Relaxed surfaces of Sc4ZrO (C2/c)

Miller indices refer to the conventional cell with roughly a = 14.3 Å, b = 5.7 Å, c = 6.1 Å, beta = 104.8°. A slab's termination, or an adsorbate's site, needn't be the most stable one. Unless it was free, the lattice is the bulk crystal's, which may come from another functional.

A (100) slab (4 O, 16 Sc and 4 Zr atoms, net moment 0.7 μB), relaxed in r2SCAN with the first 10 atoms held:
24
Lattice="5.6625 0 0 0 6.0833 0 0 0 27.4394" pbc="T T F"
Sc 3.193 2.604 11.694
Sc 2.47 5.645 11.694
O 1.416 1.434 12.352
O 4.247 4.476 12.352
Sc 5.301 0.265 13.01
Sc 0.361 3.307 13.01
Sc 2.305 1.228 14.429
Sc 3.358 4.27 14.429
Zr 5.106 2.026 15.817
Zr 0.556 5.067 15.817
Sc 0.633 0.16 7.655
Sc 5.029 3.202 7.655
Zr 3.446 0.806 8.911
Zr 2.216 3.847 8.911
Sc 0.523 1.66 10.299
Sc 5.14 4.702 10.299
Sc 2.307 2.816 17.176
Sc 3.355 5.858 17.176
Sc 0.375 0.739 18.671
Sc 5.288 3.781 18.671
O 1.447 2.678 19.3
O 4.215 5.72 19.3
Sc 3.127 1.459 19.755
Sc 2.535 4.5 19.755

A (100) slab (8 O, 32 Sc and 8 Zr atoms, net moment 0.9 μB), relaxed in r2SCAN with the first 16 atoms held:
48
Lattice="6.0833 0 0 0 11.3249 0 0 0 28.858" pbc="T T F"
Sc 3.5 2.305 13.01
Sc 0.459 3.358 13.01
Sc 3.5 7.967 13.01
Sc 0.459 9.02 13.01
Sc 1.421 0.361 14.429
Sc 4.463 5.301 14.429
Sc 1.421 6.024 14.429
Sc 4.463 10.963 14.429
O 3.294 1.416 15.087
O 0.252 4.247 15.087
O 3.294 7.078 15.087
O 0.252 9.909 15.087
Sc 5.167 2.47 15.746
Sc 2.125 3.193 15.746
Sc 5.167 8.132 15.746
Sc 2.125 8.855 15.746
Sc 0.318 8.205 7.623
Sc 3.36 8.782 7.623
O 2.12 7.076 8.046
O 5.162 9.912 8.046
O 2.339 1.076 8.625
O 5.38 4.587 8.625
Sc 4.071 6.11 8.793
Sc 1.03 10.878 8.793
Sc 4.12 0.289 8.853
Sc 1.078 5.373 8.853
Sc 1.872 2.273 10.192
Sc 4.913 3.389 10.192
Sc 1.974 8.007 10.231
Sc 5.016 8.981 10.231
Zr 5.732 0.535 11.591
Zr 2.69 5.127 11.591
Zr 5.76 6.226 11.677
Zr 2.718 10.761 11.677
Sc 3.077 0.532 17.174
Sc 0.035 5.131 17.174
Sc 3.086 6.202 17.157
Sc 0.044 10.786 17.157
Zr 0.823 7.964 18.481
Zr 3.865 9.023 18.481
Zr 0.838 2.294 18.574
Zr 3.88 3.368 18.574
Sc 4.72 0.499 19.898
Sc 1.678 5.163 19.898
Sc 4.751 6.254 19.874
Sc 1.709 10.733 19.874
Sc 2.481 2.316 21.127
Sc 5.523 3.346 21.127

A (20-1) slab (8 O, 32 Sc and 8 Zr atoms), relaxed in r2SCAN:
48
Lattice="5.6625 0 0 0 16.2297 0 0 0 25.3886" pbc="T T F"
O 1.356 13.758 7.809
Sc 0.336 12.241 8.634
Sc 0.524 15.369 8.629
Sc 3.109 13.663 8.75
Sc 3.205 3.942 8.798
Sc 3.353 7.361 8.829
Sc 3.318 10.512 8.831
Sc 0.573 2.424 8.868
Sc 0.49 5.627 8.879
Zr 0.532 8.803 8.936
Zr 3.395 0.765 9.076
O 4.23 12.162 10.033
O 1.408 4.047 10.121
Sc 5.067 13.857 11.245
Sc 2.311 5.71 11.342
Sc 5.296 10.636 11.272
Sc 2.458 2.505 11.377
Sc 5.289 3.982 11.432
Zr 5.12 7.306 11.383
Sc 2.312 8.936 11.405
Sc 2.455 12.117 11.372
Zr 2.231 15.413 11.387
Sc 5.172 0.816 11.51
O 1.411 10.608 12.643
O 4.251 2.455 12.744
Sc 0.49 12.247 13.878
Sc 3.207 0.946 14.016
Sc 3.35 4.127 13.983
Zr 0.543 5.757 14.005
Sc 3.352 7.353 14.045
Sc 0.373 9.081 13.956
Sc 3.205 10.558 14.011
Zr 3.431 13.881 14
Sc 0.367 2.427 14.116
Sc 0.596 15.434 14.143
O 4.254 9.016 15.266
O 1.432 0.901 15.355
Zr 2.268 12.299 16.312
Zr 5.13 4.26 16.451
Sc 5.173 7.436 16.508
Sc 5.089 10.639 16.52
Sc 2.345 2.551 16.556
Sc 2.31 5.702 16.558
Sc 2.457 9.121 16.589
Sc 2.554 15.63 16.638
Sc 5.327 0.823 16.754
Sc 5.138 13.924 16.757
O 4.307 15.535 17.578

A (301) slab (16 O, 64 Sc and 16 Zr atoms, net moment 1.3 μB), relaxed in r2SCAN:
96
Lattice="5.6625 0 0 0 25.9745 0 0 0 26.4932" pbc="T T F"
Sc 5.602 6.289 7.496
Sc 2.893 19.276 7.494
Sc 3.014 3.608 7.564
Sc 5.238 11.552 7.602
Sc 5.478 16.591 7.569
Sc 5.453 21.953 7.646
Sc 3.259 24.536 7.597
Sc 3.043 8.967 7.651
Zr 5.274 1.355 7.794
O 1.464 7.632 7.776
Zr 3.213 14.337 7.794
O 1.368 20.617 7.772
O 4.201 10.269 9.001
O 4.292 23.253 8.991
Sc 2.487 6.304 9.146
Sc 0.344 8.896 9.107
Sc 0.343 19.292 9.143
Sc 2.488 21.882 9.106
Sc 2.301 1.055 9.228
Sc 0.527 14.039 9.235
Zr 0.518 3.845 9.314
Sc 2.417 11.632 9.274
Zr 2.313 16.831 9.314
Sc 0.415 24.622 9.269
Sc 3.396 3.617 10.748
Sc 5.278 11.465 10.719
Sc 3.217 24.454 10.716
Zr 5.138 6.343 10.842
Sc 3.331 9.011 10.79
Sc 5.099 16.607 10.75
Zr 3.355 19.325 10.843
Sc 5.16 22.004 10.782
Sc 5.334 1.124 10.914
O 1.381 12.801 10.902
Sc 3.159 14.112 10.915
O 1.452 25.791 10.894
Sc 2.289 6.241 12.342
Sc 0.547 19.224 12.337
Sc 2.497 1.046 12.407
Zr 0.547 8.914 12.396
Sc 0.331 14.032 12.413
Zr 2.282 21.905 12.391
O 4.269 2.387 12.458
Sc 0.373 3.705 12.519
Sc 2.309 11.535 12.481
O 4.226 15.374 12.456
Sc 2.458 16.691 12.518
Sc 0.521 24.527 12.475
Sc 3.204 3.639 13.975
O 1.438 4.957 14.036
Sc 3.352 8.792 14.018
Sc 5.289 16.628 13.975
O 1.394 17.945 14.037
Sc 5.14 21.784 14.012
Sc 5.328 6.298 14.086
Zr 5.114 11.414 14.103
Sc 3.163 19.287 14.08
Zr 3.378 24.405 14.097
Sc 5.12 1.104 14.152
Sc 3.378 14.095 14.156
Sc 2.503 6.221 15.579
O 4.283 7.528 15.599
Sc 0.328 19.207 15.578
O 4.212 20.518 15.591
Zr 2.306 1.002 15.652
Sc 0.565 3.727 15.745
Sc 2.328 11.315 15.712
Zr 0.524 13.994 15.65
Sc 2.268 16.712 15.743
Sc 0.499 24.308 15.704
Sc 0.386 8.865 15.777
Sc 2.447 21.854 15.774
Zr 3.349 3.499 17.179
Sc 3.246 8.697 17.224
Zr 5.144 16.488 17.18
Sc 5.248 21.687 17.219
Sc 5.318 1.041 17.348
Sc 5.132 6.289 17.265
Sc 3.358 19.28 17.258
Sc 5.319 11.438 17.387
Sc 3.174 14.027 17.35
Sc 3.175 24.423 17.386
O 1.461 10.066 17.503
O 1.369 23.05 17.492
Zr 2.443 5.99 18.699
O 4.2 12.702 18.721
Zr 0.381 18.982 18.699
O 4.296 25.687 18.717
Sc 2.622 11.366 18.847
Sc 0.212 24.352 18.842
Sc 0.183 3.737 18.929
Sc 0.428 8.783 18.896
Sc 2.647 16.728 18.924
Sc 2.407 21.768 18.891
Sc 2.77 1.055 18.997
Sc 0.062 14.044 19

A (110) slab (8 O, 32 Sc and 8 Zr atoms), relaxed in r2SCAN with the first 20 atoms held:
48
Lattice="6.0833 0 0 2.3643 14.9702 0 0 0 24.5092" pbc="T T F"
Sc 4.463 6.733 10.505
Sc 2.604 14.218 10.505
Sc 4.947 2.116 10.718
Sc 3.088 9.601 10.718
Sc 1.906 1.718 11.692
O 6.336 6.944 11.73
Sc 6.129 9.203 11.692
O 4.476 14.429 11.73
Sc 6.542 4.685 11.767
Sc 4.683 12.17 11.767
Sc 3.5 4.287 12.742
Sc 7.724 11.772 12.742
Sc 2.125 7.155 12.955
Sc 6.349 14.64 12.955
Sc 5.167 6.881 13.624
Sc 3.307 14.366 13.624
Zr 5.745 2.341 13.836
Zr 3.885 9.826 13.836
O 3.294 5.873 14.351
O 7.518 13.358 14.351
Sc 4.139 2.034 7.743
Sc 3.292 6.317 7.657
Sc 2.279 9.519 7.743
Sc 7.516 13.802 7.657
Sc 0.963 1.478 8.465
Sc 5.187 8.963 8.465
Zr 5.912 4.548 8.622
Zr 4.053 12.033 8.622
O 5.116 0.511 9.025
O 3.256 7.996 9.025
Zr 2.805 4.111 9.649
Zr 7.028 11.596 9.649
Sc 1.37 7.048 9.848
Sc 5.593 14.533 9.848
Zr 2.666 1.915 14.862
Sc 1.389 4.909 14.948
Zr 6.89 9.4 14.862
Sc 5.613 12.394 14.948
Sc 4.34 4.563 15.757
Sc 2.48 12.048 15.757
Sc 5.064 0.085 15.857
Sc 3.204 7.57 15.857
O 6.15 4.783 16.8
O 4.291 12.268 16.8
Sc 6.165 6.847 16.886
Sc 4.305 14.332 16.886
Sc 0.736 2.864 16.976
Sc 4.96 10.349 16.976

A (111) slab (12 O, 48 Sc and 12 Zr atoms), relaxed in r2SCAN:
72
Lattice="8.3108 0 0 1.1358 15.3834 0 0 0 25.6746" pbc="T T F"
Sc 7.838 0.983 7.691
Sc 8.406 8.674 7.691
Sc 8.442 5.285 7.815
Sc 9.01 12.977 7.815
Sc 5.873 6.76 8.439
Sc 6.441 14.451 8.439
Zr 6.207 3.472 8.854
Sc 3.307 4.918 8.883
Zr 6.775 11.164 8.854
Sc 3.874 12.61 8.883
O 3.857 7.007 9.064
O 7.937 7.073 9.069
O 4.425 14.699 9.064
O 8.505 14.765 9.069
Sc 3.537 1.502 9.172
Sc 4.105 9.194 9.172
Zr 0.807 2.949 9.744
Zr 1.375 10.64 9.744
Sc 1.733 7.321 9.816
Sc 2.301 15.013 9.816
Sc 6.584 0.991 10.517
Sc 7.152 8.682 10.517
Sc 7.492 5.573 10.718
Sc 8.06 13.265 10.718
Sc 4.414 6.736 11.247
Sc 4.982 14.428 11.247
Sc 4.592 3.559 11.465
Sc 5.16 11.251 11.465
Sc 1.899 4.935 12.052
Sc 2.467 12.627 12.052
Zr 2.187 1.642 12.24
Zr 2.755 9.333 12.24
Sc 7.673 3.052 12.582
Sc 8.241 10.744 12.582
O 3.97 5.239 12.837
O 8.126 5.239 12.837
O 4.538 12.931 12.837
O 8.694 12.931 12.837
Sc 8.578 7.427 13.093
Sc 9.146 15.118 13.093
Zr 5.186 1.146 13.435
Zr 5.754 8.837 13.435
Sc 6.042 5.544 13.622
Sc 6.61 13.236 13.622
Sc 3.349 6.92 14.21
Sc 3.917 14.612 14.21
Sc 3.527 3.743 14.428
Sc 4.095 11.435 14.428
Sc 0.448 4.906 14.957
Sc 1.016 12.597 14.957
Sc 0.789 1.797 15.158
Sc 1.357 9.488 15.158
Sc 6.208 3.158 15.859
Zr 7.134 7.53 15.931
Sc 6.776 10.85 15.859
Zr 7.702 15.222 15.931
Sc 3.836 1.285 16.503
Sc 4.404 8.977 16.503
O 8.315 3.406 16.606
O 4.084 3.472 16.611
O 8.883 11.098 16.606
O 4.652 11.163 16.611
Sc 4.634 5.561 16.792
Zr 1.734 7.007 16.82
Sc 5.202 13.253 16.792
Zr 2.301 14.698 16.82
Sc 2.068 3.719 17.235
Sc 2.636 11.411 17.235
Sc 7.809 5.194 17.86
Sc 8.377 12.886 17.86
Sc 7.845 1.805 17.983
Sc 8.413 9.496 17.983

A (001) slab (8 O, 32 Sc and 8 Zr atoms), relaxed in r2SCAN:
48
Lattice="5.6625 0 0 0 14.3483 0 0 0 26.7508" pbc="T T F"
Sc 5.078 2.8 7.893
Sc 2.291 10.091 7.901
Sc 0.43 6.337 8.425
Sc 3.235 13.417 8.511
O 4.971 4.673 8.564
Zr 5.129 9.217 9.219
Zr 2.211 1.924 9.341
Sc 3.18 5.012 9.462
Sc 0.408 12.198 9.535
Sc 2.315 8.047 10.141
Sc 5.058 0.885 10.222
O 1.353 5.965 10.294
O 4.272 13.133 10.373
Sc 0.357 3.953 10.59
Sc 3.283 11.1 10.689
Sc 5.281 6.939 11.424
Sc 2.451 14.001 11.422
Zr 0.552 9.943 11.941
Zr 3.318 2.789 11.973
Sc 2.444 5.787 12.385
Sc 5.29 12.978 12.434
Sc 3.367 8.797 13.019
Sc 0.535 1.642 13.054
O 4.233 6.735 13.368
O 1.428 13.918 13.388
Sc 5.127 4.662 13.702
Sc 2.294 11.855 13.737
Sc 0.371 7.674 14.322
Sc 3.217 0.517 14.371
Zr 2.343 3.515 14.783
Zr 5.11 10.709 14.815
Sc 3.21 6.651 15.334
Sc 0.381 13.713 15.332
Sc 2.378 9.552 16.067
Sc 5.304 2.351 16.166
O 1.39 7.519 16.383
O 4.308 0.339 16.462
Sc 0.604 5.419 16.534
Sc 3.347 12.606 16.615
Sc 5.253 8.455 17.221
Sc 2.482 1.292 17.294
Zr 3.45 4.381 17.415
Zr 0.533 11.436 17.538
O 0.691 1.631 18.192
Sc 2.427 7.236 18.246
Sc 5.231 14.315 18.331
Sc 0.583 3.503 18.864
Sc 3.371 10.561 18.855

A (010) slab (8 O, 32 Sc and 8 Zr atoms), relaxed in r2SCAN:
48
Lattice="6.0833 0 0 2.3643 13.858 0 0 0 26.3249" pbc="T T F"
O 6.544 10.278 8.002
Zr 1.408 0.097 8.435
Sc 6.612 8.351 8.383
Sc 4.961 5.518 8.468
Sc 2.19 11.09 8.534
Sc 3.103 2.669 8.571
Sc 5.172 11.112 9.221
Sc 6.252 2.729 9.476
Sc 1.924 5.452 9.508
Sc 3.542 8.344 9.548
Zr 6.863 13.856 9.548
O 3.301 10.45 10.303
O 2.095 3.431 10.352
Zr 5.789 6.95 11.077
Sc 2.318 1.361 11.24
Sc 3.069 12.512 11.189
Sc 4.025 4.092 11.323
Sc 7.502 9.76 11.354
Sc 4.451 9.773 12.107
Sc 0.96 4.127 12.155
Zr 2.725 6.94 12.229
Sc 5.361 1.38 12.333
Sc 6.105 12.489 12.297
O 6.337 10.408 13.127
O 5.155 3.479 13.2
Sc 4.923 5.56 14.03
Sc 6.543 8.309 13.994
Zr 1.543 0.011 14.098
Sc 3.269 2.844 14.22
Sc 2.142 11.056 14.172
Sc 6.319 2.832 14.974
Sc 5.207 11.021 15.004
Sc 1.887 5.583 15.138
Sc 3.5 8.29 15.087
Zr 4.607 0.021 15.25
O 2.119 3.52 16.024
O 3.277 10.36 15.975
Sc 2.361 1.415 16.779
Zr 5.68 6.927 16.78
Sc 3.106 12.381 16.819
Sc 7.434 9.658 16.851
Sc 3.99 4.182 17.106
Sc 1.008 4.161 17.793
Sc 4.285 9.597 17.756
Sc 5.43 1.422 17.944
Zr 2.59 7.026 17.892
Sc 6.143 12.446 17.859
O 5.362 3.348 18.327

A (310) slab (12 O, 48 Sc and 12 Zr atoms, net moment 2.1 μB), relaxed in r2SCAN with the first 28 atoms held:
72
Lattice="6.0833 0 0 2.3643 21.9229 0 0 0 25.6088" pbc="T T F"
Sc 6.129 3.087 10.95
Sc 4.27 14.049 10.95
Sc 2.125 0.685 11.079
Sc 6.349 11.646 11.079
Sc 5.167 0.125 11.536
Sc 3.307 11.086 11.536
O 1.434 9.853 11.693
O 5.658 20.814 11.693
Sc 5.645 8.62 11.849
Sc 3.786 19.581 11.849
Sc 2.604 8.06 12.306
Sc 6.827 19.021 12.306
Sc 4.683 5.657 12.435
Sc 2.823 16.619 12.435
Zr 3.885 2.609 13.131
Sc 1.641 4.842 13.1
Zr 2.026 13.571 13.131
Sc 5.865 15.803 13.1
O 4.476 7.659 13.482
O 2.617 18.621 13.482
Zr 0.843 1.747 13.834
Zr 5.067 12.709 13.834
Sc 1.228 10.477 13.864
Sc 5.452 21.438 13.864
Sc 4.27 9.661 14.529
Sc 2.41 20.623 14.529
Sc 6.349 7.259 14.659
Sc 4.489 18.22 14.659
Sc 2.169 5.204 7.71
Sc 6.393 16.165 7.711
O 3.192 3.333 8.104
O 7.417 14.292 8.103
Sc 5.131 4.418 8.153
Sc 3.272 15.378 8.152
Sc 1.357 2.21 8.391
Sc 5.583 13.171 8.389
Sc 4.392 1.549 8.803
Sc 2.535 12.508 8.802
Sc 4.603 10.133 8.922
Sc 2.739 21.093 8.926
Zr 3.93 7.012 9.604
Sc 1.585 9.183 9.561
Zr 2.073 17.969 9.603
Sc 5.81 20.141 9.562
O 0.232 1.097 9.903
O 4.457 12.058 9.903
Zr 0.899 6.161 10.305
Zr 5.124 17.122 10.307
Sc 3.098 3.922 10.352
Sc 7.323 14.882 10.353
Sc 3.331 6.714 15.108
Sc 7.558 17.669 15.107
O 1.422 5.473 15.298
O 5.639 16.435 15.294
Sc 5.641 4.249 15.378
Sc 3.773 15.214 15.376
Sc 2.515 3.683 15.863
Sc 6.737 14.647 15.864
Sc 4.706 1.357 16.08
Sc 2.848 12.324 16.074
Sc 1.635 0.346 16.561
Sc 5.851 11.294 16.552
Zr 1.922 9.12 16.661
Zr 6.151 20.076 16.661
O 4.3 3.292 16.85
O 2.433 14.239 16.859
Zr 4.979 8.191 17.313
Sc 5.524 17.177 17.35
Zr 3.111 19.148 17.306
Sc 1.301 6.216 17.357
Sc 4.452 4.938 17.998
Sc 2.573 15.891 17.999

A (21-1) slab (12 O, 48 Sc and 12 Zr atoms, net moment 3.8 μB), relaxed in r2SCAN:
72
Lattice="8.3108 0 0 -2.1275 15.0057 0 0 0 25.3417" pbc="T T F"
Sc 6.365 3.323 7.64
Sc 5.277 0.225 7.734
Sc -0.681 6.4 7.739
Zr 0.952 9.4 7.707
Sc 1.575 12.594 7.66
O 3.904 13.234 7.811
Sc 2.45 5.076 8.168
Sc 4.424 11.221 8.151
O -0.337 13.249 8.188
Sc 6.034 14.019 8.159
Sc 3.621 8.022 8.26
Zr 1.042 2.188 8.435
Sc -0.685 11.594 9.43
Zr 4.039 2.624 9.508
Sc 6.538 8.632 9.491
Sc 5.187 5.686 9.596
Sc 0.439 14.67 9.577
O 3.128 6.53 9.73
O 7.251 6.537 9.797
Sc 1.06 7.343 9.982
Sc -0.321 4.415 10.098
Sc 3.551 13.42 10.115
Sc 6.84 1.406 10.168
Zr 2.217 10.474 10.154
Sc 2.61 4.911 11.245
Zr 5.175 10.918 11.229
Sc 3.813 7.926 11.401
Sc 1.47 1.918 11.467
Sc 6.28 14.042 11.526
O 0.079 14.817 11.768
O 4.234 14.816 11.76
Sc 4.312 0.616 11.972
Sc 6.914 6.73 11.987
Zr 5.461 3.72 12.096
Sc -0.278 9.723 12.089
Sc 0.815 12.711 12.099
Zr 0.172 4.229 13.237
Sc 2.699 10.24 13.246
Sc 3.796 13.223 13.267
Sc 7.03 1.214 13.355
Sc 1.328 7.328 13.358
O -0.726 8.132 13.588
O 3.435 8.126 13.577
Sc 5.54 8.916 13.827
Sc 1.844 0.014 13.948
Sc 4.159 6.032 13.882
Sc 3.016 3.023 14.084
Zr -1.657 12.03 14.103
Sc 7.125 6.542 15.167
Sc -0.025 9.532 15.221
Zr 1.298 12.482 15.207
Sc 5.967 3.535 15.256
Sc 4.584 0.611 15.361
O 6.704 1.417 15.544
O 2.509 1.418 15.618
Sc 0.45 2.261 15.733
Zr 1.612 5.326 15.82
Sc 3.073 8.297 15.764
Sc 4.201 11.359 15.93
Sc 5.286 14.317 15.854
Zr 4.64 5.788 16.912
Sc -0.097 14.941 17.089
Sc 3.189 2.893 17.156
Sc 5.781 8.952 17.195
O 3.824 9.704 17.174
Sc -0.941 11.73 17.18
O -0.387 9.722 17.535
Sc 6.315 1.543 17.604
Sc 0.344 7.712 17.6
Zr 2.589 13.578 17.646
Sc 7.64 4.603 17.716
Sc 1.918 10.365 17.683

A (10-1) slab (8 O, 32 Sc and 8 Zr atoms), relaxed in r2SCAN:
48
Lattice="5.6625 0 0 0 14.0582 0 0 0 26.5214" pbc="T T F"
Sc 2.476 2.75 7.735
Sc 0.355 9.779 7.735
Sc 4.99 1.243 8.36
Sc 3.504 8.272 8.36
O 4.194 3.244 8.768
O 4.3 10.273 8.768
Zr 0.622 6.863 8.87
Zr 2.21 13.892 8.87
Sc 3.375 5.227 9.355
Sc 5.119 12.256 9.355
Sc 0.336 3.674 9.936
Sc 2.495 10.703 9.936
Sc 3.145 2.266 10.565
Sc 5.348 9.295 10.565
Sc 0.512 0.735 11.202
Sc 2.32 7.764 11.202
Zr 5.097 6.248 11.689
Zr 3.397 13.277 11.689
O 1.382 2.738 11.785
O 1.449 9.767 11.785
Sc 2.243 4.753 12.282
Sc 0.589 11.782 12.282
Sc 5.235 3.183 12.95
Sc 3.259 10.212 12.949
Sc 2.404 1.8 13.572
Sc 0.428 8.829 13.572
Sc 5.074 0.23 14.239
Sc 3.42 7.259 14.239
O 4.213 2.245 14.736
O 4.28 9.274 14.737
Zr 0.565 5.764 14.832
Zr 2.266 12.793 14.832
Sc 3.343 4.248 15.319
Sc 5.151 11.277 15.319
Sc 0.314 2.717 15.956
Sc 2.517 9.746 15.956
Sc 3.167 1.309 16.586
Sc 5.327 8.338 16.585
Sc 2.288 6.785 17.166
Sc 0.544 13.814 17.166
Zr 5.041 5.149 17.651
Zr 3.453 12.178 17.651
O 1.363 1.739 17.753
O 1.469 8.768 17.753
Sc 2.158 3.74 18.162
Sc 0.673 10.769 18.161
Sc 5.307 2.233 18.786
Sc 3.186 9.262 18.786

A (201) slab (12 O, 48 Sc and 12 Zr atoms, net moment 8.8 μB), relaxed in r2SCAN:
72
Lattice="5.6625 0 0 0 21.0807 0 0 0 26.997" pbc="T T F"
Sc 2.795 4.619 7.876
Zr 0.536 2.501 7.96
Sc 5.105 15.225 8.045
Sc 0.11 7.117 8.269
Sc 2.885 17.753 8.262
O 4.243 8.404 8.731
Sc 2.66 9.736 8.785
O 1.327 18.984 8.794
Sc 5.436 20.345 8.798
Sc 3.454 1.727 9.043
Sc 0.418 12.211 9.085
Zr 2.232 15.012 9.573
Zr 5.091 4.499 9.756
Sc 3.183 6.939 9.897
Sc 0.374 17.474 9.925
Sc 5.343 9.441 10.256
O 1.488 10.79 10.328
Sc 2.475 20.036 10.265
O 4.251 0.214 10.477
Sc 3.269 12.108 10.748
Sc 0.353 1.502 10.822
Sc 2.221 4.001 10.956
Sc 5.168 14.524 11.057
Zr 3.344 17.175 11.51
Zr 0.558 6.695 11.625
Sc 2.377 9.315 11.893
Sc 5.123 19.832 11.97
Sc 3.191 1.248 12.216
Sc 0.393 11.767 12.179
O 1.414 2.523 12.503
O 4.25 13.067 12.5
Sc 5.307 3.8 12.816
Sc 2.469 14.384 12.776
Sc 3.419 6.348 13.015
Sc 0.528 16.852 13.091
Zr 5.126 8.976 13.525
Zr 2.295 19.449 13.472
Sc 3.359 11.573 13.906
Sc 0.588 0.996 13.982
Sc 2.476 3.544 14.181
Sc 5.3 14.041 14.221
O 4.245 4.821 14.494
O 1.419 15.358 14.497
Sc 0.36 6.096 14.781
Sc 3.224 16.658 14.818
Sc 2.292 8.593 15.027
Sc 5.208 19.11 15.104
Zr 3.389 0.649 15.372
Zr 0.512 11.25 15.487
Sc 2.336 13.901 15.94
Sc 5.052 3.343 16.041
Sc 3.184 5.842 16.175
Sc 0.437 16.317 16.249
O 1.42 7.13 16.52
Sc 5.306 8.389 16.732
O 4.319 17.635 16.669
Sc 2.512 18.983 16.741
Sc 0.352 0.405 17.1
Sc 3.206 10.951 17.072
Zr 2.259 2.845 17.241
Zr 5.063 13.413 17.424
Sc 3.249 16.214 17.912
Sc 0.622 5.617 17.954
Sc 2.604 8.08 18.199
O 4.159 9.44 18.203
Sc 5.491 18.689 18.212
O 1.412 20.02 18.266
Sc 2.941 0.227 18.728
Sc 0.054 10.671 18.735
Zr 3.367 4.843 19.037
Sc 2.274 13.199 18.952
Sc 5.626 2.725 19.121

A (11-1) slab (12 O, 48 Sc and 12 Zr atoms), relaxed in r2SCAN:
72
Lattice="8.3108 0 0 1.7306 13.9513 0 0 0 27.5528" pbc="T T F"
Sc 8.075 11.468 7.686
Sc 2.886 9.976 7.879
Zr 7.915 0.195 8.422
Zr 4.866 7.422 8.512
Sc 4.088 12.803 8.588
Sc 7.362 5.819 8.664
Sc 0.701 3.271 9.299
Sc 5.666 10.241 9.341
Sc 3.491 1.883 9.44
Sc 8.517 8.771 9.377
O 2.78 3.907 9.633
O 7.723 10.851 9.651
O 3.618 10.962 9.654
O 7.018 4.055 9.761
Sc 2.103 6.024 9.78
Sc 4.864 4.637 10.024
Sc 7.049 13.045 10.006
Sc 1.528 11.615 10.086
Sc 6.475 2.05 10.625
Sc 3.183 8.935 10.688
Zr 1.03 0.688 11.048
Zr 6.095 7.595 11.157
Sc 4.299 11.86 11.618
Sc 7.653 4.858 11.669
Sc 2.429 3.555 11.832
Sc 7.447 10.499 11.862
Zr 4.019 0.798 12.325
Zr 9.032 7.726 12.315
Sc 3.556 6.387 12.673
Sc 8.589 13.386 12.715
Sc 1.862 10.711 13.33
Sc 5.173 3.728 13.352
Sc 8.009 2.306 13.535
Sc 4.693 9.307 13.506
O 3.114 4.45 13.763
O 7.269 4.426 13.802
O 3.963 11.44 13.752
O 8.118 11.417 13.791
Sc 6.539 6.559 14.048
Sc 3.223 13.561 14.019
Sc 1.059 5.154 14.224
Sc 6.058 12.139 14.202
Sc 2.643 2.48 14.839
Sc 7.675 9.479 14.881
Zr 5.482 1.117 15.229
Zr 2.199 8.14 15.239
Sc 3.785 5.367 15.692
Sc 8.803 12.312 15.722
Sc 6.932 4.006 15.936
Sc 3.578 11.008 15.884
Zr 5.137 8.27 16.397
Zr 0.16 1.227 16.505
Sc 8.049 6.931 16.866
Sc 4.757 13.816 16.928
Sc 4.182 2.821 17.548
Sc 1.392 4.251 17.468
Sc 6.368 11.229 17.53
Sc 9.129 9.842 17.774
O 4.213 11.811 17.792
O 7.614 4.904 17.9
O 3.509 5.015 17.903
O 8.452 11.959 17.921
Sc 6.009 0.032 18.114
Sc 5.566 5.625 18.213
Sc 2.714 7.095 18.177
Sc 2.22 12.595 18.254
Sc 3.87 10.047 18.89
Sc 7.144 3.063 18.966
Zr 6.366 8.444 19.041
Zr 1.586 1.719 19.132
Sc 8.345 5.89 19.674
Sc 3.156 4.398 19.867

A (40-1) slab (16 O, 64 Sc and 16 Zr atoms, net moment 2.4 μB), relaxed in r2SCAN:
96
Lattice="5.6625 0 0 0 24.8392 0 0 0 29.9889" pbc="T T F"
Sc 5.094 22.047 7.722
Zr 2.189 23.496 8.393
Sc 0.569 5.48 8.658
Sc 3.364 17.869 8.668
Sc 5.032 0.138 8.889
O 1.363 3.714 9.246
O 4.042 15.983 9.199
Sc 3.488 7.239 9.387
Sc 0.519 19.606 9.358
Sc 2.458 1.898 9.462
Sc 5.272 14.373 9.598
Zr 3.323 20.986 9.909
Zr 0.653 8.369 9.977
Sc 5.334 3.045 10.325
Sc 2.395 15.511 10.392
Sc 3.409 10.147 10.54
Sc 0.429 22.492 10.629
O 4.224 1.164 10.718
O 1.279 13.639 10.747
Sc 2.384 4.659 10.943
Sc 5.124 17.078 10.933
Sc 0.406 11.716 11.231
Sc 3.149 24.106 11.197
Zr 2.306 18.538 11.558
Zr 5.203 6.032 11.651
Sc 0.342 0.542 11.917
Sc 3.171 12.996 11.889
Sc 2.4 7.55 12.32
O 4.281 11.053 12.338
Sc 5.117 19.964 12.337
O 1.384 23.48 12.448
Sc 3.366 2.141 12.566
Sc 0.454 14.569 12.621
Sc 5.338 9.1 12.848
Sc 2.435 21.565 12.93
Zr 0.586 3.548 13.334
Zr 3.354 16.007 13.339
Sc 2.491 10.458 13.552
Sc 5.262 22.884 13.656
Sc 0.519 17.444 14.017
Sc 3.402 4.997 14.08
O 1.474 8.534 14.117
O 4.203 20.945 14.137
Sc 5.129 12.049 14.211
Sc 2.296 24.475 14.26
Sc 3.17 19.019 14.649
Sc 0.442 6.61 14.66
Zr 5.098 1.083 15.032
Zr 2.267 13.458 14.957
Sc 3.273 7.93 15.329
Sc 0.339 20.361 15.339
Sc 5.127 14.904 15.729
Sc 2.297 2.492 15.778
O 4.305 6.007 15.872
Sc 0.571 9.543 15.909
O 1.372 18.434 15.852
Sc 3.35 21.936 15.972
Sc 2.43 16.496 16.333
Sc 5.322 4.082 16.437
Zr 3.417 10.993 16.655
Zr 0.523 23.372 16.65
Sc 2.507 5.441 17.141
Sc 5.266 17.814 17.059
Sc 0.535 12.399 17.423
Sc 3.286 24.811 17.368
O 4.215 15.899 17.541
O 1.449 3.487 17.651
Sc 5.232 6.991 17.669
Sc 2.286 19.415 17.652
Sc 0.34 1.545 18.099
Sc 3.173 13.998 18.072
Zr 2.371 8.508 18.338
Zr 5.137 20.841 18.431
Sc 3.238 2.824 18.758
Sc 0.318 15.274 18.791
Sc 5.215 9.881 19.046
Sc 2.293 22.301 19.056
O 4.11 0.901 19.242
O 1.393 13.377 19.271
Sc 0.578 4.393 19.449
Sc 3.261 16.888 19.359
Sc 5.226 23.869 19.596
Sc 2.503 11.495 19.664
Zr 3.485 6.171 20.012
Zr 0.491 18.393 20.08
Sc 2.441 0.167 20.391
Sc 5.289 12.643 20.527
Sc 0.656 7.301 20.602
Sc 3.351 19.773 20.631
O 4.194 10.826 20.743
O 1.211 23.397 20.79
Sc 2.201 14.403 21.1
Sc 3.4 9.061 21.331
Sc 0.533 21.511 21.321
Zr 5.02 15.883 21.596
Sc 2.263 17.333 22.267
